Relaxed point defects in ScIn2Tl3Se6 (P-3m1)

Each is one defect in a periodic cell, named by the atoms that it adds and removes. Nearby atoms may have rearranged, and its site needn't be the most stable one. Unless it was free, the lattice is the bulk crystal's, which may come from another functional.

One Se vacancy (In14Sc7Se41Tl21, charge +2), relaxed in r2SCAN+rVV10:
83
Lattice="7.976 6.9074 0 9.97 -3.4537 0 -3.988 0 -22.9522" pbc="T T T"
Se 4.001 -2.306 -21.499
Se 5.963 1.147 -21.493
Se -1.995 1.172 -21.491
Se 1.988 1.163 -21.466
Se 9.978 1.167 -21.463
Se 3.989 4.6 -21.469
Se 7.979 4.611 -21.43
Tl 2.083 -1.155 -19.269
Tl 7.912 2.253 -19.266
Tl 5.965 5.826 -19.274
Tl 5.976 -1.154 -19.226
Tl -0.009 2.332 -19.206
Tl 3.98 2.282 -19.206
Tl 11.99 2.302 -19.21
Se 0.128 -0.051 -16.914
Se 9.851 3.386 -16.911
Se 5.949 3.59 -16.88
Se 1.998 3.459 -16.812
Se 4.079 -0.034 -16.721
Se 7.895 -0.045 -16.746
Se 13.942 3.546 -16.719
In 8.178 -2.418 -15.478
In 11.753 4.488 -15.461
In 5.971 1.381 -15.445
In 9.95 1.109 -15.29
In 2.025 1.163 -15.273
In 3.949 4.64 -15.251
In 7.967 4.603 -15.252
Se 2.041 -1.173 -13.775
Se 9.91 -1.179 -13.771
Se 7.926 2.243 -13.768
Se 11.929 2.358 -13.755
Se 5.972 5.819 -13.765
Se 4.011 2.279 -13.744
Tl 7.854 -0.076 -11.366
Tl 0.019 -0.011 -11.42
Tl 4.093 -0.046 -11.377
Tl 1.999 3.451 -11.427
Tl 6.001 3.496 -11.421
Tl 9.935 3.452 -11.423
Tl 13.941 3.557 -11.378
Se 9.917 1.114 -9.255
Se 7.991 -2.315 -9.166
Se 2.083 1.114 -9.249
Se 5.99 1.174 -9.157
Se 11.969 4.602 -9.163
Se 3.994 4.668 -9.24
Se 7.983 4.609 -9.145
In 9.972 -1.155 -7.668
In 11.974 2.301 -7.657
In 5.984 -1.156 -7.593
In 3.99 2.295 -7.636
In 7.984 2.304 -7.615
In 5.99 5.75 -7.606
In 9.976 5.75 -7.613
Se 11.956 -0.005 -6.185
Se 0.021 0.02 -6.12
Se 3.983 -0.007 -6.098
Se 7.985 -0.004 -6.115
Se 9.983 3.422 -6.12
Se 13.959 3.435 -6.101
Se 5.961 3.451 -6.106
Tl 7.975 -2.302 -3.78
Tl 5.981 1.142 -3.78
Tl 9.98 1.144 -3.779
Tl 13.938 1.139 -3.776
Tl 1.998 1.165 -3.776
Tl 7.984 4.61 -3.791
Tl 11.961 4.597 -3.782
Se 5.972 -1.16 -1.475
Se 9.972 -1.157 -1.486
Se 3.992 2.299 -1.472
Se 7.979 2.305 -1.49
Se 11.965 2.311 -1.471
Se 15.946 2.289 -1.493
Se 9.978 5.751 -1.475
Sc 3.99 0.003 -0.002
Sc 7.971 -0.002 -0.03
Sc 11.963 0.009 -0.021
Sc 9.966 3.45 -0.007
Sc 5.98 3.456 -0.014
Sc 13.963 3.455 -0.01
Sc 7.979 6.902 -0.027

One Se vacancy (In14Sc7Se41Tl21, charge -2), relaxed in r2SCAN+rVV10:
83
Lattice="7.976 6.9074 0 9.97 -3.4537 0 -3.988 0 -22.9522" pbc="T T T"
Sc 7.971 0.051 -22.945
Se 4.002 4.664 -21.559
Se 4.032 -2.252 -21.526
Se -1.984 1.21 -21.488
Se 1.998 1.218 -21.496
Se 5.984 1.186 -21.526
Se 9.986 1.24 -21.455
Se 7.979 4.705 -21.496
Tl 11.988 2.356 -19.264
Tl 5.959 5.814 -19.293
Tl 4.064 2.332 -19.185
Tl 2.175 -1.116 -19.092
Tl -0.073 2.375 -19.115
Tl 7.808 2.399 -19.094
Tl 5.938 -2.105 -17.839
Se 0.075 -0.038 -17.07
Se 7.847 0.168 -17.042
Se 9.919 3.396 -17.037
Se 4.048 0.219 -16.945
Se 2.068 3.568 -16.848
Se 5.838 3.631 -16.75
In 1.95 1.132 -15.456
In 8.009 4.617 -15.464
In 9.923 1.125 -15.447
In 7.758 -2.497 -15.347
In 5.98 1.168 -15.281
In 12.12 4.512 -15.301
In 3.96 4.448 -14.986
Se 9.895 -1.206 -13.982
Se 1.965 -1.175 -13.943
Se 8.02 2.332 -13.881
Se 3.91 2.161 -13.69
Se 11.934 2.162 -13.641
Se 6.014 5.591 -13.619
Se 5.989 -0.987 -13.517
Tl 11.778 -0.135 -11.573
Tl 0.054 0.021 -11.602
Tl 8.052 0.025 -11.594
Tl 3.891 -0.133 -11.488
Tl 5.991 3.332 -11.473
Tl 9.997 3.467 -11.501
Tl 13.973 3.458 -11.55
Se 8.008 -2.292 -9.198
Se 5.983 1.079 -9.174
Se 3.984 4.577 -9.199
Se 8 4.601 -9.208
Se 1.996 1.137 -9.086
Se 10.018 1.183 -9.129
Se 11.972 4.58 -9.115
In 7.983 2.297 -7.68
In 5.982 5.75 -7.716
In 6.011 -1.168 -7.632
In 9.979 -1.155 -7.627
In 4.004 2.294 -7.648
In 11.981 2.292 -7.609
In 9.978 5.751 -7.604
Se -0.032 -0.018 -6.092
Se 4.01 0.002 -6.052
Se 7.995 0.008 -6.09
Se 11.982 0.003 -6.059
Se 13.992 3.443 -6.1
Se 5.998 3.454 -6.141
Se 9.952 3.463 -6.065
Tl 7.986 -2.27 -3.787
Tl 1.985 1.155 -3.81
Tl 6.001 1.192 -3.808
Tl 9.989 1.183 -3.793
Tl 13.988 1.171 -3.803
Tl 7.963 4.629 -3.798
Tl 11.985 4.618 -3.81
Se 5.986 -1.097 -1.509
Se 9.994 -1.098 -1.514
Se 7.984 2.347 -1.508
Se 12.006 2.338 -1.496
Se 3.988 2.364 -1.511
Se 15.953 2.351 -1.501
Se 9.992 5.79 -1.529
Sc 9.989 -3.392 -0.035
Sc 3.983 0.07 -0.019
Sc 7.987 0.052 -0.01
Sc 5.979 3.495 -0.02
Sc 9.999 3.475 -0.027
Sc 13.992 3.533 -0.001

One Se vacancy (In14Sc7Se41Tl21, charge +1, atomic moments summing to 0.5 μB), relaxed in r2SCAN+rVV10:
83
Lattice="7.976 6.9074 0 9.97 -3.4537 0 -3.988 0 -22.9522" pbc="T T T"
Se 3.998 -2.304 -21.505
Se 5.962 1.145 -21.498
Se -1.997 1.17 -21.491
Se 1.99 1.159 -21.472
Se 9.971 1.163 -21.47
Se 3.986 4.603 -21.468
Se 7.974 4.612 -21.452
Tl 2.063 -1.161 -19.237
Tl 5.967 -1.158 -19.186
Tl -0.007 2.324 -19.175
Tl 3.973 2.279 -19.168
Tl 7.907 2.266 -19.248
Tl 11.978 2.3 -19.191
Tl 5.972 5.821 -19.232
Se 0.125 -0.039 -16.877
Se 9.857 3.39 -16.884
Se 4.075 -0.039 -16.752
Se 7.916 -0.029 -16.791
Se 2.005 3.466 -16.817
Se 13.939 3.535 -16.762
Se 5.967 3.577 -16.846
In 8.146 -2.384 -15.442
In 5.982 1.338 -15.415
In 11.777 4.499 -15.447
In 9.949 1.111 -15.282
In 2.04 1.169 -15.261
In 7.971 4.605 -15.232
In 3.948 4.654 -15.246
Se 2.051 -1.172 -13.754
Se 9.947 -1.15 -13.75
Se 4.031 2.299 -13.73
Se 7.941 2.254 -13.741
Se 11.932 2.38 -13.732
Se 5.989 5.818 -13.743
Tl 4.113 -0.051 -11.413
Tl 7.852 -0.088 -11.394
Tl 0.016 -0.01 -11.432
Tl 1.997 3.439 -11.447
Tl 5.998 3.496 -11.441
Tl 9.944 3.457 -11.442
Tl 13.938 3.572 -11.407
Se 2.084 1.107 -9.257
Se 9.904 1.104 -9.267
Se 7.981 -2.324 -9.169
Se 5.984 1.161 -9.163
Se 11.959 4.595 -9.173
Se 3.991 4.662 -9.246
Se 7.968 4.612 -9.149
In 9.971 -1.157 -7.683
In 3.988 2.292 -7.651
In 11.97 2.297 -7.673
In 5.982 -1.155 -7.602
In 7.978 2.299 -7.625
In 5.985 5.747 -7.613
In 9.969 5.747 -7.625
Se 11.954 -0.013 -6.186
Se 0.013 0.02 -6.118
Se 3.973 -0.012 -6.1
Se 7.985 -0.009 -6.108
Se 5.95 3.45 -6.102
Se 9.974 3.415 -6.119
Se 13.954 3.433 -6.103
Tl 7.982 -2.297 -3.788
Tl 5.982 1.137 -3.79
Tl 9.985 1.145 -3.786
Tl 13.947 1.147 -3.781
Tl 2.006 1.171 -3.784
Tl 7.988 4.613 -3.807
Tl 11.961 4.598 -3.792
Se 5.971 -1.16 -1.483
Se 9.972 -1.159 -1.493
Se 3.993 2.299 -1.477
Se 7.976 2.305 -1.499
Se 11.963 2.308 -1.479
Se 15.947 2.287 -1.494
Se 9.974 5.751 -1.484
Sc 0.002 -0.003 -0.024
Sc 3.985 0.003 -0.005
Sc 7.971 -0.004 -0.03
Sc 11.961 0.008 -0.02
Sc 9.964 3.448 -0.01
Sc 5.979 3.454 -0.01
Sc 13.961 3.453 -0.013

One Se vacancy (In14Sc7Se41Tl21, charge -1, atomic moments summing to 0.6 μB), relaxed in r2SCAN+rVV10:
83
Lattice="7.976 6.9074 0 9.97 -3.4537 0 -3.988 0 -22.9522" pbc="T T T"
Sc 7.972 0.047 -22.946
Sc 10.008 3.524 -22.949
Se 4.025 -2.253 -21.497
Se -1.985 1.205 -21.487
Se 1.996 1.206 -21.498
Se 5.991 1.179 -21.507
Se 9.995 1.227 -21.454
Se 4.004 4.64 -21.55
Se 7.974 4.693 -21.493
Tl 12.012 2.332 -19.287
Tl 5.957 5.791 -19.328
Tl 4.049 2.278 -19.217
Tl -0.055 2.357 -19.16
Tl 7.861 2.356 -19.152
Tl 2.096 -1.12 -19.142
Tl 5.974 -2.053 -17.959
Se -0.012 -0.009 -17.014
Se 7.881 0.128 -17.014
Se 10.004 3.407 -16.985
Se 4.045 0.118 -16.928
Se 2.073 3.525 -16.866
Se 5.879 3.575 -16.792
In 8.004 4.614 -15.452
In 1.927 1.132 -15.435
In 9.96 1.135 -15.419
In 7.738 -2.408 -15.325
In 4.12 -2.323 -15.289
In 5.986 1.172 -15.292
In 3.976 4.429 -15.054
Se 9.885 -1.186 -13.951
Se 1.969 -1.172 -13.926
Se 8.018 2.333 -13.87
Se 3.912 2.171 -13.71
Se 11.975 2.226 -13.735
Se 5.985 5.657 -13.704
Se 5.96 -0.999 -13.543
Tl 0.034 0.016 -11.552
Tl 11.835 -0.078 -11.519
Tl 8.016 0.044 -11.533
Tl 5.982 3.376 -11.473
Tl 13.969 3.449 -11.514
Tl 10.003 3.458 -11.486
Tl 3.903 -0.108 -11.429
Se 8.002 -2.288 -9.201
Se 5.98 1.101 -9.178
Se 3.981 4.582 -9.193
Se 8.001 4.605 -9.217
Se 1.987 1.151 -9.112
Se 10.007 1.178 -9.134
Se 11.971 4.584 -9.125
In 7.983 2.304 -7.669
In 5.984 5.756 -7.705
In 6.001 -1.164 -7.631
In 9.975 -1.155 -7.622
In 3.995 2.298 -7.64
In 11.975 2.296 -7.601
In 9.976 5.752 -7.612
Se -0.023 -0.02 -6.103
Se 4.003 0.003 -6.071
Se 7.986 0.007 -6.101
Se 11.977 0.004 -6.064
Se 13.988 3.444 -6.102
Se 5.995 3.457 -6.146
Se 9.951 3.463 -6.07
Tl 7.988 -2.276 -3.778
Tl 1.985 1.154 -3.793
Tl 5.994 1.189 -3.795
Tl 9.988 1.18 -3.781
Tl 13.985 1.177 -3.792
Tl 7.963 4.627 -3.786
Tl 11.983 4.62 -3.795
Se 5.99 -1.107 -1.5
Se 9.992 -1.108 -1.5
Se 7.984 2.334 -1.504
Se 12.008 2.334 -1.491
Se 15.956 2.345 -1.488
Se 3.986 2.359 -1.506
Se 9.987 5.782 -1.517
Sc 9.987 -3.399 -0.023
Sc 7.99 0.041 -0.004
Sc 3.979 0.063 -0.023
Sc 5.984 3.486 -0.025
Sc 9.998 3.46 -0.029

One Sc vacancy (In14Sc6Se42Tl21, charge -3), relaxed in r2SCAN+rVV10:
83
Lattice="7.976 6.9074 0 9.97 -3.4537 0 -3.988 0 -22.9522" pbc="T T T"
Sc 7.949 -0.05 -22.947
Sc 5.949 3.501 -22.949
Se 5.999 1.137 -21.463
Se 1.992 1.155 -21.547
Se 9.98 1.18 -21.467
Se 7.947 4.61 -21.466
Se 3.883 -2.228 -21.416
Se -1.886 1.204 -21.412
Se 3.972 4.488 -21.424
Tl 5.979 -1.215 -19.354
Tl 12.024 2.339 -19.351
Tl 5.915 5.791 -19.361
Tl 1.984 -1.106 -19.312
Tl 0.043 2.301 -19.315
Tl 3.958 2.274 -19.316
Tl 7.975 2.313 -19.187
Se 7.98 0.001 -16.862
Se 5.968 3.465 -16.858
Se 9.978 3.475 -16.865
Se -0.034 0.027 -16.833
Se 3.992 -0.021 -16.827
Se 2.022 3.482 -16.826
Se 13.952 3.467 -16.818
In 5.98 1.156 -15.35
In 9.966 1.159 -15.353
In 7.972 4.613 -15.358
In 3.989 -2.294 -15.313
In 7.967 -2.301 -15.319
In 1.988 1.155 -15.347
In 3.981 4.618 -15.313
Se 1.975 -1.148 -13.771
Se 5.993 -1.143 -13.752
Se 9.963 -1.14 -13.772
Se 3.979 2.293 -13.77
Se 7.969 2.311 -13.796
Se 11.935 2.313 -13.752
Se 5.978 5.737 -13.756
Tl -0.002 0.005 -11.479
Tl 3.995 -0.012 -11.477
Tl 7.985 0.024 -11.479
Tl 11.962 0 -11.478
Tl 5.974 3.432 -11.478
Tl 13.96 3.45 -11.477
Tl 9.963 3.465 -11.479
Se 7.981 -2.282 -9.2
Se 2.021 1.141 -9.204
Se 5.989 1.144 -9.159
Se 9.977 1.162 -9.186
Se 3.994 4.594 -9.185
Se 7.965 4.598 -9.205
Se 11.983 4.601 -9.185
In 5.984 -1.16 -7.599
In 9.978 -1.161 -7.643
In 3.99 2.295 -7.603
In 7.98 2.299 -7.604
In 11.968 2.298 -7.608
In 9.969 5.748 -7.642
In 5.99 5.754 -7.639
Se 0.005 -0.011 -6.14
Se 3.981 -0.021 -6.091
Se 7.987 -0.012 -6.099
Se 11.936 -0.027 -6.128
Se 13.991 3.426 -6.124
Se 5.978 3.451 -6.096
Se 9.967 3.477 -6.127
Tl 5.98 1.142 -3.769
Tl 8.041 -2.338 -3.595
Tl 1.931 1.117 -3.609
Tl 9.997 1.18 -3.642
Tl 13.914 1.153 -3.642
Tl 11.972 4.559 -3.646
Tl 7.978 4.669 -3.604
Se 6.007 -1.153 -1.494
Se 9.984 -1.032 -1.533
Se 15.842 2.248 -1.544
Se 3.976 2.276 -1.491
Se 7.956 2.315 -1.495
Se 10.075 5.683 -1.541
Se 11.965 2.298 -1.41
Sc 3.925 0.001 -0.003
Sc 8.006 -0.047 -0.009
Sc 6.008 3.502 -0.009
Sc 14.018 3.456 -0.003

One Tl vacancy (In14Sc7Se42Tl20, charge -1), relaxed in r2SCAN+rVV10:
83
Lattice="7.976 6.9074 0 9.97 -3.4537 0 -3.988 0 -22.9522" pbc="T T T"
Se 3.989 -2.294 -21.479
Se -1.995 1.156 -21.478
Se 1.994 1.155 -21.477
Se 5.982 1.157 -21.479
Se 9.968 1.155 -21.479
Se 3.984 4.61 -21.475
Se 7.978 4.612 -21.481
Tl 5.991 -1.137 -19.153
Tl 11.953 2.311 -19.152
Tl 5.986 5.752 -19.15
Tl 1.998 -1.148 -19.142
Tl 0.003 2.3 -19.146
Tl 3.993 2.306 -19.146
Tl 7.98 2.314 -19.143
Se 0.003 0.007 -16.875
Se 3.988 0.002 -16.87
Se 8.005 0.018 -16.863
Se 5.981 3.43 -16.859
Se 1.999 3.453 -16.878
Se 9.95 3.475 -16.853
Se 13.958 3.46 -16.891
In 3.988 -2.304 -15.309
In 7.97 -2.302 -15.32
In 5.988 1.112 -15.288
In 1.993 1.152 -15.323
In 9.995 1.174 -15.293
In 3.987 4.607 -15.32
In 7.936 4.62 -15.288
Se 5.982 -1.191 -13.792
Se 9.97 -1.157 -13.797
Se 1.982 -1.145 -13.789
Se 3.978 2.29 -13.79
Se 7.964 2.3 -13.772
Se 11.983 2.31 -13.798
Se 5.944 5.768 -13.801
Tl 4.021 -0.075 -11.482
Tl 7.934 -0.063 -11.477
Tl -0.088 -0.001 -11.479
Tl 12.002 0.064 -11.484
Tl 5.949 3.53 -11.482
Tl 10.057 3.455 -11.476
Se 7.954 -2.306 -9.163
Se 2.003 1.152 -9.195
Se 5.993 1.163 -9.168
Se 9.966 1.156 -9.162
Se 3.986 4.643 -9.167
Se 7.986 4.599 -9.17
Se 11.995 4.594 -9.159
In 2.03 -1.163 -7.671
In 9.946 -1.179 -7.667
In 3.977 2.338 -7.676
In 5.981 5.76 -7.651
In 5.977 -1.153 -7.637
In 7.975 2.303 -7.631
In 11.967 2.303 -7.639
Se 0.017 -0.021 -6.103
Se 3.985 0.023 -6.099
Se 7.971 -0.002 -6.083
Se 11.936 -0.017 -6.099
Se 13.957 3.446 -6.07
Se 5.974 3.453 -6.091
Se 9.964 3.45 -6.082
Tl 7.985 -2.313 -3.805
Tl 1.988 1.139 -3.813
Tl 5.975 1.147 -3.813
Tl 13.945 1.139 -3.805
Tl 9.966 1.152 -3.812
Tl 7.969 4.602 -3.82
Tl 11.961 4.613 -3.809
Se 5.985 -1.158 -1.484
Se 9.972 -1.155 -1.48
Se 3.986 2.296 -1.48
Se 7.975 2.301 -1.483
Se 11.965 2.302 -1.484
Se 15.95 2.296 -1.482
Se 9.968 5.749 -1.478
Sc -0.001 -0.001 -0.003
Sc 3.989 -0.002 -0.003
Sc 7.979 0.005 -0.006
Sc 11.965 0.002 -0.005
Sc 5.978 3.452 -0.002
Sc 9.967 3.453 -0.003
Sc 13.958 3.455 -0.006

One In vacancy (In13Sc7Se42Tl21, charge -3), relaxed in r2SCAN+rVV10:
83
Lattice="7.976 6.9074 0 9.97 -3.4537 0 -3.988 0 -22.9522" pbc="T T T"
Se 3.992 -2.304 -21.456
Se -1.997 1.155 -21.463
Se 2 1.155 -21.459
Se 5.978 1.171 -21.459
Se 9.979 1.15 -21.463
Se 3.99 4.611 -21.485
Se 7.972 4.614 -21.46
Tl 1.998 -1.154 -19.16
Tl 5.986 -1.144 -19.165
Tl 0.016 2.3 -19.158
Tl 3.985 2.327 -19.161
Tl 7.975 2.306 -19.159
Tl 11.961 2.291 -19.16
Tl 5.984 5.767 -19.167
Se 0.016 0.007 -16.881
Se 3.99 0.025 -16.901
Se 7.994 -0.009 -16.895
Se 9.967 3.442 -16.882
Se 5.97 3.473 -16.886
Se 13.939 3.453 -16.896
Se 1.99 3.456 -16.841
In 3.985 -2.297 -15.331
In 7.967 -2.305 -15.33
In 1.993 1.147 -15.278
In 5.976 1.15 -15.339
In 9.963 1.145 -15.28
In 3.978 4.612 -15.281
In 7.973 4.605 -15.305
Se 2.019 -1.178 -13.828
Se 5.975 -1.153 -13.832
Se 9.952 -1.175 -13.781
Se 3.992 2.299 -13.786
Se 7.931 2.277 -13.836
Se 11.946 2.315 -13.78
Se 5.974 5.783 -13.831
Tl 11.955 -0.007 -11.44
Tl 0.007 -0.079 -11.308
Tl 4.037 -0.03 -11.313
Tl 7.933 -0.033 -11.31
Tl 6.044 3.48 -11.324
Tl 9.911 3.458 -11.304
Tl 13.974 3.511 -11.321
Se 11.883 4.554 -9.259
Se 8.083 -2.361 -9.245
Se 2.012 1.15 -9.188
Se 9.975 1.133 -9.173
Se 6.009 1.236 -9.239
Se 3.99 4.604 -9.188
Se 7.988 4.594 -9.052
In 4.042 2.229 -7.654
In 11.999 2.369 -7.652
In 9.897 -1.171 -7.628
In 2.077 -1.149 -7.627
In 7.958 2.218 -7.607
In 5.937 5.81 -7.618
Se 11.97 -0.003 -6.207
Se -0.011 -0.019 -6.082
Se 5.987 3.435 -6.09
Se 13.948 3.381 -6.062
Se 9.981 3.454 -6.085
Se 3.904 0.036 -6.039
Se 8.04 0.023 -6.03
Tl 10.024 1.114 -3.953
Tl 1.994 1.208 -3.953
Tl 12.021 4.621 -3.953
Tl 7.95 -2.29 -3.924
Tl 5.965 1.089 -3.931
Tl 13.912 1.138 -3.94
Tl 7.984 4.589 -3.807
Se 5.988 -1.159 -1.455
Se 7.984 2.289 -1.486
Se 15.945 2.293 -1.482
Se 9.978 5.763 -1.486
Se 9.955 -1.146 -1.442
Se 3.986 2.282 -1.448
Se 11.984 2.311 -1.445
Sc 9.968 -3.449 -0.023
Sc 3.993 0.004 -0.008
Sc 7.983 -0.003 -0.005
Sc 11.966 0.004 -0.008
Sc 5.982 3.442 -0.024
Sc 9.979 3.458 -0.026
Sc 13.958 3.451 -0.005

One interstitial Se atom (In14Sc7Se43Tl21, charge -2), relaxed in r2SCAN+rVV10:
85
Lattice="7.976 6.9074 0 9.97 -3.4537 0 -3.988 0 -22.9522" pbc="T T T"
Sc 0.01 0.004 -22.936
Sc 7.994 -0.002 -22.93
Se 4.011 -2.282 -21.519
Se -1.98 1.155 -21.47
Se 2.025 1.166 -21.485
Se 6.005 1.155 -21.492
Se 10.006 1.175 -21.463
Se 4.001 4.619 -21.517
Se 7.994 4.621 -21.467
Tl 6.064 -1.162 -19.178
Tl 2.104 -1.108 -19.2
Tl 4.111 2.334 -19.206
Tl 8.045 2.319 -19.178
Tl 0.093 2.351 -19.17
Tl 12.12 2.377 -19.206
Tl 6.029 5.757 -19.189
Se 2.232 3.563 -17.084
Se 0.09 0.002 -17.046
Se 8.068 0.03 -16.984
Se 4.185 0.056 -16.998
Se 10.137 3.506 -17.032
Se 6.108 3.492 -16.931
Se 14.145 3.498 -16.902
In 2.184 1.193 -15.559
In 10.164 1.2 -15.519
In 8.14 4.663 -15.458
In 4.168 -2.299 -15.422
In 8.154 -2.248 -15.357
In 6.136 1.209 -15.376
In 4.158 4.636 -15.339
Se 0.298 2.36 -14.109
Se 2.218 -1.115 -14.013
Se 8.216 2.383 -13.97
Se 6.115 -1.101 -13.873
Se 4.135 2.314 -13.859
Se 12.12 2.318 -13.885
Se 6.182 5.783 -13.858
Tl 14.273 3.611 -11.566
Se 8.963 -1.671 -11.475
Tl 0.454 -0.574 -11.455
Tl 3.986 0.011 -11.457
Tl 7.472 0.639 -11.534
Tl 10.121 3.362 -11.524
Tl 11.658 -0.122 -11.39
Tl 5.819 3.578 -11.437
Se 1.884 1.111 -9.09
Se 9.792 1.14 -9.099
Se 3.851 4.599 -9.068
Se 11.85 4.601 -9.099
Se 7.769 4.532 -9.004
Se 5.782 1.118 -8.929
Se 7.715 -2.373 -8.846
In 9.815 -1.19 -7.6
In 11.814 2.277 -7.616
In 9.84 5.705 -7.592
In 3.829 2.308 -7.531
In 7.838 2.257 -7.5
In 5.821 -1.19 -7.397
In 5.819 5.71 -7.44
Se 11.8 -0.039 -6.051
Se -0.058 -0.018 -5.979
Se 3.813 -0.047 -5.961
Se 9.867 3.425 -6.025
Se 7.906 0.007 -5.91
Se 5.845 3.414 -5.926
Se 13.741 3.358 -5.874
Tl 7.914 -2.342 -3.792
Tl 5.894 1.124 -3.756
Tl 13.825 1.087 -3.752
Tl 1.94 1.174 -3.78
Tl 9.944 1.163 -3.767
Tl 7.937 4.599 -3.782
Tl 11.859 4.583 -3.753
Se 5.976 -1.153 -1.476
Se 9.981 -1.143 -1.485
Se 7.981 2.3 -1.49
Se 15.939 2.293 -1.492
Se 9.972 5.765 -1.464
Se 3.989 2.293 -1.437
Se 11.973 2.299 -1.44
Sc 0.007 0.011 -0.026
Sc 7.993 0.007 -0.021
Sc 5.99 3.457 -0.006
Sc 9.981 3.461 -0.004
Sc 13.969 3.466 0

One interstitial Se atom (In14Sc7Se43Tl21, charge -1, atomic moments summing to 0.6 μB), loosely relaxed in r2SCAN+rVV10:
85
Lattice="7.976 6.9074 0 9.97 -3.4537 0 -3.988 0 -22.9522" pbc="T T T"
Sc 7.985 0.004 -22.942
Sc 9.983 3.463 -22.945
Se 4.014 -2.296 -21.485
Se -1.967 1.154 -21.491
Se 2.009 1.17 -21.489
Se 5.992 1.16 -21.474
Se 9.998 1.164 -21.478
Se 4.007 4.619 -21.513
Se 7.994 4.622 -21.479
Tl 6.072 -1.156 -19.182
Tl 2.079 -1.109 -19.204
Tl 0.068 2.344 -19.191
Tl 4.055 2.337 -19.198
Tl 8.028 2.31 -19.189
Tl 12.076 2.31 -19.209
Tl 6.044 5.764 -19.213
Se 0.088 0.036 -16.984
Se 4.146 0.042 -16.995
Se 10.103 3.48 -17.023
Se 8.074 0.024 -16.928
Se 2.124 3.486 -16.943
Se 6.071 3.484 -16.929
Se 14.108 3.458 -16.911
In 4.136 -2.313 -15.453
In 2.153 1.163 -15.451
In 8.108 4.662 -15.471
In 8.096 -2.277 -15.358
In 6.099 1.193 -15.384
In 10.108 1.201 -15.43
In 4.118 4.612 -15.325
Se 2.2 -1.146 -14.004
Se 6.074 -1.123 -13.877
Se 10.108 -1.139 -13.919
Se 12.095 2.322 -13.864
Se 8.159 2.4 -13.945
Se 6.145 5.757 -13.853
Se 4.112 2.302 -13.83
Tl 7.42 0.642 -11.56
Tl 14.185 3.557 -11.615
Se 8.979 -1.707 -11.477
Tl 3.989 0.009 -11.461
Tl 10.138 3.33 -11.531
Tl 0.539 -0.627 -11.422
Tl 5.829 3.593 -11.421
Tl 11.754 -0.082 -11.346
Se 1.92 1.135 -9.089
Se 9.826 1.164 -9.103
Se 3.876 4.601 -9.087
Se 11.861 4.619 -9.127
Se 7.857 -2.294 -9.039
Se 7.818 4.52 -9.013
Se 5.803 1.161 -8.947
In 9.871 -1.162 -7.602
In 11.847 2.311 -7.63
In 9.877 5.731 -7.576
In 5.843 -1.15 -7.502
In 3.858 2.322 -7.508
In 7.868 2.262 -7.483
In 5.87 5.723 -7.53
Se -0.072 -0.011 -6.032
Se 3.851 -0.032 -5.96
Se 7.909 -0.023 -5.973
Se 11.838 0.008 -6.049
Se 9.901 3.443 -6.023
Se 13.849 3.431 -6.015
Se 5.869 3.444 -5.938
Tl 7.935 -2.335 -3.766
Tl 5.918 1.124 -3.754
Tl 1.929 1.166 -3.776
Tl 7.945 4.61 -3.771
Tl 11.92 4.581 -3.76
Tl 9.933 1.16 -3.744
Tl 13.87 1.155 -3.748
Se 5.995 -1.159 -1.47
Se 9.969 -1.144 -1.469
Se 3.985 2.309 -1.473
Se 7.982 2.299 -1.481
Se 15.947 2.299 -1.48
Se 9.984 5.758 -1.481
Se 11.969 2.3 -1.445
Sc 0.013 0.006 -0.015
Sc 4.007 0.005 -0.01
Sc 7.986 0.007 0.002
Sc 5.991 3.457 -0.014
Sc 9.981 3.458 -0.003

One interstitial Sc atom (In14Sc8Se42Tl21, charge +3), loosely relaxed in r2SCAN+rVV10:
85
Lattice="7.976 6.9074 0 9.97 -3.4537 0 -3.988 0 -22.9522" pbc="T T T"
Se 3.987 -2.308 -21.483
Se 5.979 1.142 -21.483
Se -1.983 1.155 -21.504
Se 1.99 1.18 -21.493
Se 9.955 1.155 -21.492
Se 3.99 4.6 -21.48
Se 7.993 4.628 -21.472
Tl 5.978 -1.16 -19.272
Tl 2.053 -1.111 -19.268
Tl -0.01 2.311 -19.264
Tl 7.942 2.342 -19.268
Tl 11.951 2.26 -19.263
Tl 5.982 5.766 -19.267
Tl 3.991 2.295 -19.196
Se 9.954 3.478 -16.956
Se 0.047 -0.004 -16.873
Se 7.934 0.062 -16.875
Se 13.91 3.428 -16.856
Se 4.064 -0.012 -16.787
Se 1.931 3.399 -16.833
Se 5.935 3.544 -16.806
In 7.969 -2.293 -15.633
In 9.918 1.208 -15.419
In 8.015 4.616 -15.382
In 11.92 4.551 -15.37
In 2.037 1.115 -15.331
In 5.965 1.237 -15.321
In 3.894 4.58 -15.337
Se 2.03 -1.181 -13.811
Se 9.878 -1.174 -13.75
Se 11.878 2.254 -13.826
Se 7.942 2.36 -13.835
Se 6.04 -1.199 -13.696
Se 3.952 2.313 -13.737
Se 5.968 5.836 -13.725
Sc 7.979 -2.31 -12.409
Tl 9.961 3.456 -11.577
Tl 4.094 -0.012 -11.462
Tl 5.937 3.541 -11.466
Tl 1.944 3.344 -11.441
Tl 0.464 -0.19 -11.174
Tl 8.002 0.524 -11.186
Tl 13.509 3.15 -11.18
Se 7.975 -2.308 -9.652
Se 8.026 4.561 -9.175
Se 2.085 1.144 -9.102
Se 5.953 1.194 -9.145
Se 10.054 1.193 -9.142
Se 3.956 4.531 -9.121
Se 11.916 4.614 -9.129
In 5.932 -1.129 -7.704
In 10.041 -1.134 -7.698
In 5.994 5.678 -7.729
In 8.008 2.264 -7.564
In 11.998 2.323 -7.502
In 9.951 5.742 -7.506
In 4.007 2.299 -7.426
Se 7.984 -0.109 -6.265
Se -0.09 0.028 -6.238
Se 14.068 3.487 -6.229
Se 6.033 3.456 -6.074
Se 4.004 -0.034 -6.029
Se 11.951 -0.004 -6.025
Se 9.965 3.431 -6.029
Tl 13.97 1.191 -3.755
Tl 7.979 -2.302 -3.75
Tl 1.943 1.104 -3.749
Tl 6.041 1.135 -3.746
Tl 9.907 1.111 -3.713
Tl 12.016 4.56 -3.726
Tl 7.984 4.662 -3.722
Se 5.993 -1.154 -1.486
Se 9.962 -1.166 -1.479
Se 3.988 2.299 -1.548
Se 7.981 2.326 -1.481
Se 11.948 2.284 -1.495
Se 15.949 2.308 -1.48
Se 9.996 5.733 -1.478
Sc 4.003 0.012 -0.029
Sc 7.977 0.008 -0.011
Sc 11.961 -0.009 -0.032
Sc 9.975 3.448 0.001
Sc 5.975 3.462 -0.026
Sc 13.953 3.455 -0.014
Sc 7.984 6.897 -0.009
